Relaxed structures: Fm-3m Cs2TeBr6(100) on Pnma Ba3GeO(010)

1 cell of Cs2TeBr6(100) on 1 of Ba3GeO(010), with [01-1] along [001]; the film is strained by −1.4% and −2.4% in the plane and +1.6% along its normal. The learned potential PET-MAD placed the film on the substrate, for up to three pairs of terminations. DFT then relaxed up to 6 Å on each side of the interface, with the rest of the substrate held and the rest of the film rigid, and the same atoms of each slab alone.

The interface (30 Ba, 24 Br, 8 Cs, 10 Ge, 10 O and 4 Te atoms), relaxed in r2SCAN+rVV10:
86
Lattice="7.5074 0 0 0 7.5859 0 0 0 64" pbc="T T F"
Ba 5.199 1.669 6.748
O 4.145 3.684 6.686
Ba 5.694 5.381 6.856
Ba 2.91 3.92 8.826
Ba 0.664 0.147 9.006
Ge 7.208 3.423 8.984
Ge 3.862 7.307 9.082
Ba 5.333 1.646 11.238
Ba 5.843 5.399 11.213
O 0.057 7.572 11.568
O 3.684 3.782 11.663
Ba 1.61 2.164 12.058
Ba 2.143 5.957 12.058
Ge 3.682 0.236 14.331
Ba 4.296 3.687 14.331
Ge 0.071 4.029 14.331
Ba 6.965 7.48 14.331
Ba 1.61 2.164 16.604
Ba 2.143 5.957 16.604
O 0 0 17.006
O 3.754 3.793 17.006
Ba 5.364 1.629 17.409
Ba 5.897 5.422 17.409
Ba 0.542 0.106 19.681
Ge 7.436 3.557 19.681
Ba 3.212 3.899 19.681
Ge 3.825 7.35 19.681
Ba 5.364 1.629 21.954
Ba 5.897 5.422 21.954
O 0 0 22.357
O 3.754 3.793 22.357
Ba 1.61 2.164 22.759
Ba 2.143 5.957 22.759
Ge 3.682 0.236 25.032
Ba 4.296 3.687 25.032
Ge 0.071 4.029 25.032
Ba 6.965 7.48 25.032
Ba 1.61 2.164 27.305
Ba 2.143 5.957 27.305
O 3.78 3.827 27.594
O 7.482 0.06 27.689
Ba 5.774 5.591 28.037
Ba 5.426 1.82 28.095
Ge 0.03 3.791 30.015
Ge 3.67 7.476 29.992
Ba 0.351 0.034 30.466
Ba 3.376 3.858 30.669
O 4.23 3.025 32.756
Ba 3.872 0.707 33.293
Ba 6.43 3.679 33.394
Br 0.64 0.859 33.574
Br 5.335 6.075 35.14
Cs 2.567 4.08 35.288
Br 5.131 1.964 36.049
Te 6.889 4.015 37.099
Br 0.92 2.119 37.867
Br 1.012 5.906 37.898
Br 6.406 3.729 40.678
Br 2.804 7.527 40.838
Cs 2.716 3.731 41.01
Cs 6.559 7.515 40.963
Br 4.7 1.833 43.646
Br 0.889 1.86 43.647
Br 0.867 5.613 43.647
Br 4.672 5.59 43.645
Te 2.782 7.518 43.646
Cs 2.782 3.725 46.406
Br 2.783 7.518 46.368
Cs 6.536 7.516 46.414
Br 6.535 3.725 46.451
Br 0.919 1.797 49.172
Br 4.621 1.82 49.174
Te 6.535 3.725 49.173
Br 0.946 5.626 49.173
Br 4.643 5.653 49.174
Br 6.538 3.727 51.893
Cs 6.541 7.523 51.921
Cs 2.789 3.727 51.968
Br 2.786 7.518 52.062
Br 4.697 1.847 54.704
Br 0.889 1.857 54.712
Br 0.875 5.606 54.709
Br 4.686 5.597 54.71
Te 2.788 7.516 54.774
Cs 6.542 7.525 57.128
Br 2.79 7.513 57.531

The strained slab of Fm-3m Cs2TeBr6(100) alone (24 Br, 8 Cs and 4 Te atoms), relaxed in r2SCAN+rVV10:
36
Lattice="7.5074 0 0 0 7.5859 0 0 0 35.84" pbc="T T F"
Br 6.754 3.516 6.806
Cs 3 3.512 7.224
Br 1.156 1.585 9.627
Br 4.841 1.585 9.627
Te 6.753 3.511 9.568
Br 1.157 5.435 9.631
Br 4.84 5.435 9.631
Br 6.752 3.508 12.277
Cs 2.998 3.508 12.406
Br 2.993 7.305 12.436
Cs 6.75 7.301 12.356
Br 1.098 1.647 15.156
Br 4.909 1.621 15.154
Br 1.077 5.401 15.155
Br 4.881 5.378 15.153
Te 2.991 7.306 15.155
Cs 2.991 3.512 17.914
Br 2.992 7.305 17.877
Cs 6.745 7.304 17.923
Br 6.744 3.512 17.959
Br 1.128 1.585 20.681
Br 4.83 1.608 20.683
Te 6.744 3.513 20.682
Br 1.156 5.414 20.682
Br 4.852 5.44 20.683
Br 6.748 3.514 23.401
Cs 6.75 7.31 23.43
Cs 2.998 3.514 23.477
Br 2.995 7.305 23.571
Br 1.098 1.644 26.22
Br 4.906 1.635 26.212
Br 1.084 5.393 26.218
Br 4.895 5.384 26.218
Te 2.998 7.303 26.282
Cs 6.751 7.312 28.637
Br 2.999 7.3 29.039
